Relaxed structures from a DFT study of interstitial H near the interface of SiO2 on Si(001) (model 3)

They can include metastable forms and reference structures, such as a clean host or a free molecule. Learned potentials proposed many of the starting structures, and made any amorphous part.

A periodic cell (H7O69Si133, charge -1), relaxed in r2SCAN:
209
Lattice="10.8886 0 0 0 10.8886 0 0.5359 0.1607 30.0152" pbc="T T T"
O 2.81 8.187 0.145
O 8.317 2.699 0.24
Si 4.397 4.102 0.639
Si 1.657 7.096 0.611
Si 3.93 9.309 0.629
Si 1.288 1.283 0.721
Si 9.139 9.094 0.745
Si 7.245 1.56 0.777
Si 9.431 3.769 0.833
Si 7.452 7.376 0.765
Si 2.818 5.405 1.853
Si 5.578 8.206 1.943
Si 2.83 0.03 1.973
Si 8.324 5.517 1.966
Si 0.088 8.203 1.97
Si 5.673 2.768 2.061
Si 8.296 10.838 2.096
Si 0.042 2.612 2.177
Si 4.226 1.381 3.336
Si 1.486 4.081 3.328
Si 4.225 6.76 3.262
Si 1.45 9.564 3.348
Si 6.983 4.167 3.399
Si 9.714 6.784 3.382
Si 6.837 9.563 3.415
Si 9.626 1.259 3.519
Si 2.85 8.148 4.628
Si 2.852 2.732 4.702
Si 0.169 5.432 4.745
Si 5.559 5.469 4.73
Si 8.28 8.165 4.694
Si 5.534 0.045 4.774
Si 8.287 2.734 4.752
Si 0.132 10.834 4.822
Si 1.493 1.365 6.098
Si 6.923 1.397 6.12
Si 4.207 4.092 6.083
Si 9.679 4.064 6.091
Si 1.528 6.82 6.072
Si 6.93 6.825 6.095
Si 4.163 9.516 6.054
Si 9.621 9.484 6.128
Si 8.299 5.418 7.426
Si 11.01 8.133 7.449
Si 5.532 8.187 7.434
Si 2.83 10.874 7.449
Si 5.56 2.748 7.458
Si 11.017 2.707 7.474
Si 2.862 5.454 7.451
Si 8.277 10.882 7.47
Si 9.645 1.349 8.843
Si 4.183 1.382 8.786
Si 1.512 4.068 8.809
Si 6.934 4.097 8.821
Si 9.705 6.713 8.78
Si 4.222 6.81 8.832
Si 1.46 9.517 8.813
Si 6.834 9.587 8.796
H 9.389 9.282 8.866
Si 8.48 8.349 9.915
Si 5.504 0.055 10.164
Si 2.885 2.745 10.175
Si 8.286 2.733 10.192
Si 11.034 5.386 10.165
Si 5.64 5.5 10.197
Si 2.84 8.182 10.175
Si 11.026 10.886 10.201
Si 7.069 6.919 11.447
Si 1.528 1.368 11.521
Si 6.872 1.393 11.544
Si 4.27 4.115 11.528
Si 1.495 6.767 11.515
Si 9.651 9.522 11.544
Si 4.182 9.581 11.538
Si 9.668 4.082 11.562
Si 10.961 8.081 12.846
Si 5.609 8.209 12.784
Si 8.209 10.846 12.827
Si 11.059 2.709 12.871
Si 2.915 5.457 12.889
Si 8.305 5.483 12.892
Si 5.568 2.783 12.983
Si 2.848 10.928 12.956
Si 9.594 1.318 14.082
Si 1.432 9.433 14.136
Si 1.566 4.062 14.229
Si 4.293 6.907 14.19
Si 6.982 4.172 14.332
Si 9.659 6.782 14.331
Si 6.875 9.522 14.256
Si 4.207 1.416 14.381
Si 10.881 10.748 15.389
Si 8.378 2.688 15.542
Si 2.824 8.179 15.523
Si 11.104 5.394 15.597
Si 5.764 5.762 15.641
Si 8.264 8.197 15.64
Si 5.583 10.907 15.681
Si 3.049 2.978 15.757
O 1.068 0.875 16.106
Si 10.116 3.648 16.793
Si 7.269 1.154 16.929
Si 4.22 4.636 16.862
Si 1.796 6.567 16.89
Si 4.004 9.636 16.897
Si 9.401 9.759 16.91
Si 0.827 2.007 17.237
Si 6.912 7.132 17.249
O 2.342 2.604 17.255
O 3.017 5.613 17.436
O 8.348 10.91 17.452
H 3.098 10.557 17.642
O 5.014 4.013 18.146
O 6.749 1.991 18.24
H 9.732 4.02 18.169
O 1.077 7.212 18.209
O 9.988 8.999 18.25
Si 5.383 8.534 18.379
O 11.204 1.212 18.557
Si 6.308 3.406 18.883
O 7.556 4.452 18.917
O 9.558 6.435 18.957
Si 10.616 7.674 18.951
Si 7.978 6.024 19.121
O 6.002 9.807 19.251
O 4.771 7.514 19.532
Si 10.913 1.22 20.137
O 5.836 3.13 20.393
O 9.322 1.155 20.5
O 11.041 8.106 20.457
O 0.653 2.585 20.703
O 7.711 6.321 20.718
Si 5.654 10.391 20.724
O 4.67 0.783 20.757
O 0.694 10.758 20.754
O 3.248 2.939 21.025
Si 4.561 7.662 21.133
Si 4.718 2.332 21.232
O 1.589 4.949 21.407
Si 10.931 9.418 21.395
O 7.033 10.878 21.39
O 3.035 7.253 21.485
O 4.912 9.196 21.545
Si 8.594 0.233 21.629
Si 1.777 3.33 21.579
O 9.35 9.69 21.653
O 5.512 6.677 21.986
Si 7.009 6.103 22.166
Si 2.332 6.061 22.318
O 6.983 4.545 22.633
O 5.213 2.505 22.769
O 0.787 9.152 22.797
O 8.758 0.95 23.061
O 1.522 2.823 23.09
O 3.477 5.235 23.113
O 1.346 6.678 23.434
O 7.716 6.95 23.357
Si 6.206 3.487 23.596
H 1.979 3.241 23.827
Si 0.667 8.044 23.962
O 10.023 7.722 24.265
O 7.215 2.553 24.445
Si 8.095 1.196 24.506
O 5.34 4.346 24.663
Si 3.923 5.109 24.651
Si 8.58 7.201 24.702
O 7.186 10.792 24.92
O 2.746 4.202 25.313
O 4.049 6.565 25.326
O 1.361 8.591 25.296
O 9.32 1.421 25.535
O 8.714 5.797 25.516
O 7.952 8.352 25.665
O 5.437 8.819 25.725
Si 6.884 9.545 25.924
H 2.831 10.575 25.85
O 0.758 2.684 26.161
Si 4.545 7.648 26.427
Si 2.145 9.421 26.441
Si 2.037 3.559 26.617
Si 10.159 2.225 26.652
O 9.354 3.599 26.986
Si 8.97 5.178 26.994
O 3.25 8.385 27.064
O 3.124 2.605 27.329
O 5.297 4.138 27.416
O 6.932 10.17 27.423
O 5.405 6.818 27.53
O 1.636 4.775 27.591
O 1.096 9.955 27.552
O 5.376 1.429 27.731
O 10.19 6.02 27.68
O 7.606 5.351 27.833
O 10.359 1.184 27.882
Si 4.574 2.804 28.014
Si 6.022 5.43 28.106
Si 6.151 0.217 28.495
Si 0.578 5.519 28.56
Si 11.027 10.759 28.582
O 9.916 9.734 29.177
O 1.373 6.719 29.29
H 7.699 7.302 29.346
O 5.092 10.175 29.293
O 7.209 0.92 29.482
O 4.419 3.098 29.598
O 10.899 4.434 29.602
H 2.342 2.381 29.735
O 5.76 5.344 29.706
O 0.965 0.328 29.884

A periodic cell (H7O69Si133, charge -1), relaxed in r2SCAN:
209
Lattice="10.8886 0 0 0 10.8886 0 0.5359 0.1607 30.0152" pbc="T T T"
O 2.812 8.197 0.139
O 8.321 2.709 0.236
Si 4.406 4.111 0.639
Si 1.661 7.103 0.605
Si 3.933 9.317 0.624
Si 1.294 1.291 0.716
Si 9.146 9.104 0.749
Si 7.252 1.567 0.776
Si 9.433 3.78 0.829
Si 7.459 7.383 0.768
Si 2.824 5.415 1.848
Si 5.581 8.215 1.937
Si 2.836 0.038 1.969
Si 8.327 5.523 1.97
Si 0.095 8.207 1.969
Si 5.684 2.778 2.063
Si 8.306 10.852 2.099
Si 0.047 2.624 2.167
Si 4.232 1.39 3.332
Si 1.492 4.089 3.32
Si 4.234 6.766 3.26
Si 1.458 9.57 3.344
Si 6.99 4.172 3.41
Si 9.718 6.793 3.382
Si 6.844 9.57 3.408
Si 9.632 1.285 3.519
Si 2.862 8.156 4.627
Si 2.862 2.745 4.696
Si 0.162 5.427 4.738
Si 5.573 5.485 4.736
Si 8.273 8.166 4.693
Si 5.541 0.048 4.768
Si 8.306 2.758 4.778
Si 0.146 10.857 4.807
Si 1.53 6.813 6.046
Si 1.507 1.377 6.088
Si 6.923 1.403 6.117
Si 4.221 4.101 6.081
Si 9.67 4.11 6.132
Si 6.96 6.812 6.112
Si 4.177 9.523 6.058
Si 9.63 9.5 6.093
Si 2.86 5.455 7.449
Si 0.164 8.171 7.384
Si 5.554 8.181 7.424
Si 2.85 10.896 7.441
Si 0.134 2.713 7.454
Si 5.588 2.774 7.469
Si 8.4 5.55 7.513
Si 8.283 10.893 7.455
Si 4.213 1.389 8.781
Si 9.649 1.363 8.83
Si 1.516 4.048 8.801
Si 6.986 4.139 8.793
Si 4.221 6.819 8.823
Si 1.477 9.531 8.782
Si 6.872 9.56 8.804
Si 9.855 6.974 8.994
H 10.774 7.913 10.036
Si 8.209 8.183 10.136
Si 2.875 2.712 10.17
Si 8.277 2.734 10.184
Si 5.594 5.445 10.168
Si 11.057 5.351 10.176
Si 2.825 8.175 10.163
Si 5.529 10.938 10.155
Si 11.005 10.864 10.165
Si 1.501 1.344 11.512
Si 6.873 1.395 11.544
Si 4.242 4.082 11.536
Si 1.49 6.756 11.506
Si 6.93 6.814 11.541
Si 9.61 9.478 11.475
Si 4.177 9.576 11.516
Si 9.673 4.06 11.554
Si 10.945 8.072 12.809
Si 5.56 8.219 12.828
Si 8.215 10.843 12.801
Si 11.051 2.692 12.876
Si 2.91 5.451 12.889
Si 8.318 5.452 12.912
Si 2.835 10.913 12.943
Si 5.559 2.769 12.981
Si 9.584 1.305 14.081
Si 1.409 9.419 14.119
Si 1.562 4.052 14.225
Si 4.268 6.885 14.216
Si 6.88 9.53 14.25
Si 6.966 4.157 14.34
Si 9.66 6.79 14.329
Si 4.192 1.406 14.374
Si 10.874 10.739 15.386
Si 8.37 2.676 15.54
Si 2.798 8.172 15.522
Si 11.096 5.385 15.589
Si 8.254 8.194 15.637
Si 5.759 5.754 15.653
Si 5.573 10.902 15.675
Si 3.042 2.971 15.754
O 1.062 0.864 16.102
Si 10.108 3.64 16.787
Si 7.258 1.147 16.928
Si 4.21 4.626 16.866
Si 1.783 6.557 16.891
Si 3.991 9.629 16.887
Si 9.394 9.752 16.908
Si 0.82 1.999 17.231
O 2.336 2.594 17.251
Si 6.905 7.13 17.25
O 3.007 5.605 17.435
O 8.339 10.904 17.448
H 3.092 10.554 17.634
O 6.741 1.986 18.238
O 4.999 4.001 18.153
H 9.723 4.014 18.162
O 1.067 7.2 18.211
O 9.978 8.991 18.248
Si 5.37 8.53 18.375
O 11.198 1.207 18.553
Si 6.3 3.4 18.884
O 7.544 4.45 18.912
O 9.55 6.427 18.956
Si 10.607 7.668 18.952
Si 7.97 6.02 19.12
O 5.985 9.807 19.244
O 4.76 7.51 19.529
Si 10.911 1.216 20.134
O 5.838 3.122 20.396
O 9.32 1.151 20.497
O 11.031 8.102 20.457
O 0.654 2.578 20.702
O 7.705 6.318 20.717
Si 5.647 10.387 20.721
O 0.692 10.753 20.748
O 4.665 0.779 20.764
O 3.248 2.939 21.027
Si 4.554 7.657 21.131
Si 4.717 2.329 21.236
O 1.584 4.944 21.408
Si 10.929 9.414 21.394
O 7.032 10.869 21.381
O 3.028 7.25 21.483
O 4.909 9.19 21.543
Si 8.591 0.232 21.626
Si 1.775 3.325 21.58
O 9.35 9.691 21.659
O 5.505 6.671 21.982
Si 7.003 6.102 22.164
Si 2.326 6.057 22.318
O 6.982 4.543 22.633
O 5.212 2.504 22.774
O 0.79 9.149 22.794
O 8.749 0.956 23.056
O 1.522 2.817 23.09
O 3.474 5.234 23.113
O 1.34 6.673 23.434
O 7.708 6.953 23.354
Si 6.205 3.488 23.598
H 1.979 3.236 23.827
Si 0.664 8.042 23.959
O 10.017 7.726 24.255
O 7.215 2.557 24.45
Si 8.096 1.2 24.505
O 5.34 4.351 24.663
Si 3.922 5.112 24.65
Si 8.576 7.203 24.696
O 7.189 10.794 24.919
O 2.748 4.205 25.314
O 4.051 6.569 25.323
O 1.355 8.587 25.296
O 9.326 1.426 25.529
O 8.714 5.799 25.508
O 7.951 8.353 25.663
O 5.437 8.825 25.724
H 2.825 10.574 25.839
Si 6.885 9.549 25.924
O 0.763 2.687 26.164
Si 4.545 7.653 26.424
Si 2.142 9.421 26.436
Si 10.161 2.229 26.65
Si 2.042 3.563 26.62
O 9.356 3.603 26.981
Si 8.973 5.184 26.987
O 3.248 8.388 27.06
O 3.131 2.611 27.332
O 5.302 4.145 27.415
O 6.938 10.174 27.422
O 5.407 6.824 27.527
O 1.094 9.958 27.546
O 1.642 4.78 27.593
O 5.385 1.437 27.728
O 10.196 6.027 27.667
O 7.611 5.36 27.83
O 10.356 1.187 27.879
Si 4.582 2.811 28.015
Si 6.028 5.438 28.103
Si 6.157 0.223 28.493
Si 0.58 5.53 28.554
Si 11.029 10.764 28.579
O 9.921 9.741 29.181
O 1.375 6.73 29.284
H 7.711 7.311 29.347
O 5.095 10.183 29.288
O 7.214 0.924 29.483
O 4.432 3.104 29.599
O 10.895 4.449 29.596
H 2.351 2.392 29.734
O 5.767 5.352 29.704
O 0.975 0.337 29.875

A periodic cell (H7O69Si133, charge -1), relaxed in r2SCAN:
209
Lattice="10.8886 0 0 0 10.8886 0 0.5359 0.1607 30.0152" pbc="T T T"
O 2.814 8.189 0.137
O 8.325 2.693 0.229
Si 4.409 4.104 0.643
Si 1.663 7.098 0.607
Si 3.936 9.31 0.62
Si 1.297 1.286 0.725
Si 9.146 9.099 0.749
Si 7.252 1.559 0.776
Si 9.434 3.767 0.823
Si 7.46 7.378 0.771
Si 2.824 5.408 1.851
Si 5.58 8.21 1.94
Si 2.85 0.035 1.966
Si 8.326 5.506 1.963
Si 0.099 8.205 1.969
Si 5.685 2.769 2.066
Si 8.302 10.843 2.1
Si 0.043 2.618 2.174
Si 4.247 1.374 3.343
Si 1.494 4.081 3.325
Si 4.23 6.761 3.265
Si 1.476 9.566 3.336
Si 7.001 4.151 3.414
Si 9.724 6.773 3.364
Si 6.834 9.571 3.41
Si 9.625 1.276 3.522
Si 2.858 8.148 4.639
Si 2.865 2.732 4.696
Si 0.174 5.432 4.74
Si 5.567 5.464 4.725
Si 8.281 8.155 4.656
Si 5.571 0.064 4.798
Si 8.271 2.707 4.795
Si 0.157 10.849 4.788
Si 9.657 9.465 6.041
Si 1.502 1.372 6.093
Si 4.224 4.084 6.082
Si 9.679 4.074 6.089
Si 1.53 6.81 6.081
Si 6.938 6.829 6.08
Si 4.182 9.526 6.051
Si 6.996 1.315 6.211
Si 5.587 2.728 7.436
Si 2.876 5.449 7.441
Si 8.304 5.442 7.428
Si 5.547 8.187 7.431
Si 11.009 8.158 7.433
Si 2.845 10.883 7.441
Si 0.143 2.734 7.462
Si 8.479 10.705 7.633
H 9.483 9.688 8.56
Si 4.195 1.391 8.777
Si 1.511 4.09 8.806
Si 6.931 4.103 8.804
Si 4.218 6.819 8.821
Si 9.663 6.797 8.791
Si 1.463 9.533 8.795
Si 6.858 9.533 8.838
Si 9.673 1.415 8.861
Si 11.02 5.43 10.147
Si 8.284 8.165 10.114
Si 5.518 0.055 10.156
Si 2.866 2.731 10.171
Si 8.281 2.764 10.191
Si 5.597 5.465 10.176
Si 2.837 8.194 10.163
Si 11.014 10.887 10.175
Si 1.518 1.349 11.526
Si 6.875 1.403 11.536
Si 4.243 4.095 11.532
Si 1.494 6.781 11.508
Si 6.973 6.818 11.538
Si 9.618 9.504 11.486
Si 4.18 9.592 11.529
Si 9.675 4.1 11.553
Si 10.951 8.097 12.826
Si 5.578 8.224 12.813
Si 8.213 10.848 12.807
Si 11.059 2.713 12.862
Si 2.902 5.458 12.886
Si 8.319 5.457 12.932
Si 5.562 2.777 12.982
Si 2.849 10.93 12.961
Si 9.593 1.319 14.071
Si 1.423 9.438 14.13
Si 1.559 4.064 14.229
Si 4.274 6.899 14.203
Si 6.967 4.159 14.348
Si 9.663 6.799 14.334
Si 6.882 9.532 14.254
Si 4.205 1.416 14.386
Si 10.878 10.755 15.387
Si 8.374 2.678 15.542
Si 2.808 8.18 15.525
Si 11.1 5.398 15.598
Si 5.759 5.762 15.65
Si 8.262 8.204 15.643
Si 5.582 10.908 15.683
Si 3.045 2.981 15.757
O 1.065 0.881 16.103
Si 10.109 3.65 16.789
Si 7.266 1.152 16.936
Si 4.214 4.636 16.868
Si 1.789 6.567 16.897
Si 3.999 9.636 16.892
Si 9.401 9.764 16.912
Si 0.822 2.011 17.236
O 2.337 2.61 17.255
Si 6.909 7.136 17.25
O 3.012 5.614 17.441
O 8.347 10.912 17.459
H 3.097 10.562 17.635
O 6.746 1.993 18.242
O 5.007 4.01 18.151
H 9.718 4.02 18.163
O 1.075 7.211 18.216
O 9.991 9.002 18.249
Si 5.376 8.537 18.379
O 11.201 1.214 18.555
Si 6.304 3.408 18.888
O 7.55 4.457 18.915
O 9.554 6.438 18.955
Si 10.613 7.677 18.956
Si 7.975 6.026 19.123
O 5.993 9.811 19.247
O 4.767 7.515 19.53
Si 10.914 1.222 20.137
O 5.838 3.129 20.397
O 9.323 1.156 20.498
O 11.035 8.109 20.46
O 0.655 2.585 20.701
O 7.71 6.323 20.719
Si 5.653 10.391 20.725
O 4.67 0.783 20.763
O 0.696 10.759 20.75
O 3.249 2.94 21.027
Si 4.559 7.661 21.133
Si 4.719 2.333 21.238
O 1.59 4.95 21.405
Si 10.933 9.421 21.399
O 7.036 10.875 21.384
O 3.033 7.254 21.484
O 4.914 9.194 21.544
Si 8.595 0.238 21.63
Si 1.777 3.331 21.58
O 9.354 9.697 21.662
O 5.51 6.672 21.981
Si 7.007 6.103 22.167
Si 2.331 6.061 22.318
O 6.985 4.544 22.632
O 5.215 2.507 22.774
O 0.796 9.155 22.797
O 8.753 0.964 23.057
O 1.52 2.824 23.09
O 3.476 5.236 23.113
O 1.344 6.678 23.432
O 7.71 6.954 23.357
Si 6.208 3.49 23.6
H 1.977 3.239 23.83
Si 0.667 8.045 23.961
O 10.019 7.728 24.25
Si 8.097 1.2 24.507
O 7.215 2.558 24.451
O 5.343 4.354 24.662
Si 3.923 5.112 24.652
Si 8.58 7.204 24.698
O 7.189 10.793 24.913
O 2.75 4.199 25.311
O 4.048 6.569 25.325
O 1.356 8.587 25.3
O 9.325 1.423 25.533
O 8.719 5.8 25.51
O 7.957 8.355 25.662
O 5.441 8.82 25.723
H 2.827 10.574 25.84
Si 6.887 9.548 25.921
O 0.763 2.684 26.161
Si 4.547 7.651 26.426
Si 2.144 9.422 26.439
Si 2.042 3.56 26.619
Si 10.162 2.227 26.652
O 9.358 3.602 26.979
Si 8.974 5.182 26.989
O 3.252 8.389 27.061
O 3.129 2.609 27.334
O 5.3 4.141 27.415
O 6.941 10.177 27.417
O 5.406 6.82 27.528
O 1.097 9.959 27.549
O 1.641 4.781 27.585
O 5.381 1.432 27.729
O 10.195 6.025 27.673
O 7.609 5.356 27.827
O 10.36 1.187 27.881
Si 4.58 2.807 28.017
Si 6.027 5.433 28.105
Si 6.156 0.218 28.492
Si 0.581 5.523 28.555
Si 11.031 10.764 28.583
O 9.923 9.741 29.182
O 1.377 6.721 29.287
H 7.71 7.308 29.35
O 5.098 10.168 29.279
O 7.21 0.917 29.484
O 4.432 3.099 29.6
O 10.899 4.434 29.59
H 2.35 2.393 29.746
O 5.768 5.346 29.705
O 0.978 0.336 29.878

A periodic cell (H7O69Si133, charge -1), relaxed in r2SCAN:
209
Lattice="10.8886 0 0 0 10.8886 0 0.5359 0.1607 30.0152" pbc="T T T"
O 2.809 8.193 0.137
O 8.323 2.698 0.233
Si 4.406 4.104 0.642
Si 1.661 7.098 0.606
Si 3.932 9.309 0.625
Si 1.294 1.279 0.722
Si 7.255 1.557 0.775
Si 9.435 3.767 0.832
Si 7.457 7.372 0.774
Si 9.147 9.092 0.752
Si 2.823 5.41 1.847
Si 5.576 8.205 1.94
Si 2.838 0.027 1.975
Si 8.33 5.51 1.972
Si 0.097 8.198 1.976
Si 5.684 2.765 2.061
Si 8.307 10.841 2.098
Si 0.045 2.609 2.174
Si 4.232 1.384 3.334
Si 1.492 4.082 3.313
Si 4.225 6.759 3.268
Si 6.991 4.156 3.409
Si 9.715 6.784 3.384
Si 1.46 9.562 3.353
Si 6.842 9.561 3.402
Si 9.639 1.257 3.527
Si 2.857 8.147 4.648
Si 2.854 2.739 4.688
Si 0.167 5.419 4.736
Si 5.563 5.465 4.731
Si 8.28 8.171 4.689
Si 5.543 0.037 4.765
Si 8.3 2.729 4.773
Si 0.154 10.838 4.828
Si 1.515 1.373 6.092
Si 6.918 1.384 6.126
Si 4.212 4.089 6.081
Si 9.689 4.069 6.115
Si 1.53 6.785 6.07
Si 6.936 6.821 6.087
Si 4.2 9.508 6.068
Si 9.636 9.486 6.115
Si 8.294 5.436 7.436
Si 11.004 8.095 7.411
Si 5.563 8.17 7.45
Si 2.883 10.9 7.417
Si 0.149 2.701 7.472
Si 5.566 2.75 7.462
Si 2.876 5.451 7.46
Si 8.295 10.889 7.459
H 0.246 10.728 7.736
Si 1.281 9.71 8.637
Si 9.677 1.331 8.828
Si 4.21 1.372 8.793
Si 1.502 4.081 8.811
Si 6.935 4.1 8.824
Si 4.196 6.841 8.847
Si 9.666 6.771 8.801
Si 6.906 9.552 8.813
Si 8.289 8.157 10.123
Si 2.758 8.258 10.08
Si 2.863 2.721 10.175
Si 8.287 2.728 10.173
Si 11.028 5.425 10.17
Si 5.583 5.464 10.174
Si 5.54 10.925 10.17
Si 10.991 10.898 10.262
Si 6.874 1.405 11.544
Si 4.235 4.092 11.539
Si 9.665 4.087 11.544
Si 1.517 6.803 11.488
Si 6.953 6.821 11.534
Si 9.606 9.491 11.531
Si 4.153 9.567 11.495
Si 1.514 1.366 11.558
Si 10.96 8.074 12.833
Si 5.559 8.234 12.805
Si 8.193 10.847 12.826
Si 11.048 2.725 12.88
Si 2.89 5.464 12.882
Si 8.316 5.456 12.92
Si 5.556 2.774 12.986
Si 2.856 10.918 12.954
Si 9.589 1.315 14.077
Si 1.422 9.434 14.127
Si 1.554 4.073 14.237
Si 4.271 6.896 14.199
Si 6.962 4.16 14.344
Si 9.659 6.79 14.336
Si 6.862 9.528 14.263
Si 4.197 1.411 14.387
Si 10.877 10.748 15.388
Si 8.367 2.677 15.542
Si 2.805 8.175 15.524
Si 11.092 5.395 15.609
Si 5.754 5.76 15.648
Si 8.255 8.2 15.642
Si 5.569 10.905 15.694
Si 3.037 2.978 15.757
O 1.064 0.871 16.11
Si 10.104 3.642 16.793
Si 7.259 1.149 16.937
Si 4.209 4.632 16.866
Si 1.785 6.565 16.899
Si 3.988 9.63 16.901
Si 9.396 9.759 16.911
Si 0.818 2.005 17.239
Si 6.905 7.132 17.25
O 2.332 2.606 17.257
O 3.009 5.611 17.441
O 8.344 10.911 17.456
H 3.081 10.546 17.65
O 5.004 4.006 18.148
O 6.744 1.989 18.247
H 9.714 4.007 18.169
O 1.075 7.212 18.22
O 9.984 8.998 18.25
Si 5.373 8.531 18.382
O 11.198 1.211 18.559
Si 6.3 3.405 18.887
O 7.546 4.454 18.915
O 9.551 6.434 18.955
Si 10.61 7.674 18.956
Si 7.971 6.024 19.122
O 5.99 9.807 19.249
O 4.77 7.509 19.536
Si 10.909 1.219 20.14
O 5.831 3.131 20.398
O 9.318 1.154 20.501
O 11.029 8.106 20.462
O 0.65 2.583 20.707
O 7.706 6.319 20.719
Si 5.648 10.39 20.725
O 4.666 0.783 20.761
O 0.69 10.756 20.755
O 3.245 2.938 21.033
Si 4.559 7.659 21.138
Si 4.715 2.331 21.238
O 1.586 4.948 21.41
Si 10.926 9.418 21.4
O 7.03 10.875 21.387
O 3.033 7.251 21.488
O 4.909 9.195 21.546
Si 8.59 0.234 21.631
Si 1.772 3.329 21.584
O 9.347 9.693 21.662
O 5.512 6.677 21.992
Si 7.008 6.102 22.169
Si 2.329 6.058 22.321
O 6.983 4.543 22.637
O 5.214 2.503 22.774
O 0.788 9.152 22.798
O 8.751 0.957 23.061
O 1.516 2.823 23.095
O 3.475 5.233 23.116
O 1.344 6.676 23.436
O 7.721 6.95 23.355
Si 6.206 3.486 23.601
H 1.972 3.24 23.833
Si 0.669 8.044 23.965
O 10.024 7.726 24.27
Si 8.095 1.196 24.509
O 7.214 2.554 24.453
O 5.339 4.346 24.666
Si 3.921 5.108 24.654
Si 8.582 7.199 24.703
O 7.188 10.789 24.919
O 2.746 4.199 25.315
O 4.048 6.563 25.329
O 1.368 8.592 25.295
O 9.323 1.419 25.535
O 8.717 5.794 25.513
O 7.951 8.348 25.665
O 5.437 8.818 25.723
Si 6.884 9.543 25.924
H 2.835 10.576 25.855
O 0.762 2.679 26.167
Si 4.546 7.647 26.428
Si 2.149 9.421 26.443
Si 2.041 3.556 26.622
Si 10.161 2.221 26.655
O 9.357 3.596 26.985
Si 8.974 5.176 26.992
O 3.252 8.384 27.066
O 3.131 2.604 27.333
O 5.3 4.14 27.417
O 6.935 10.169 27.422
O 5.409 6.819 27.53
O 1.641 4.773 27.594
O 1.095 9.952 27.551
O 5.385 1.433 27.731
O 10.195 6.018 27.675
O 7.611 5.352 27.831
O 10.357 1.179 27.884
Si 4.581 2.805 28.017
Si 6.027 5.431 28.106
Si 6.156 0.217 28.495
Si 0.581 5.521 28.559
Si 11.029 10.755 28.584
O 9.922 9.729 29.183
O 1.374 6.723 29.286
O 5.094 10.177 29.29
H 7.711 7.299 29.352
O 7.217 0.914 29.483
O 4.428 3.099 29.6
O 10.901 4.438 29.601
H 2.352 2.379 29.74
O 5.768 5.345 29.707
O 0.973 0.326 29.882
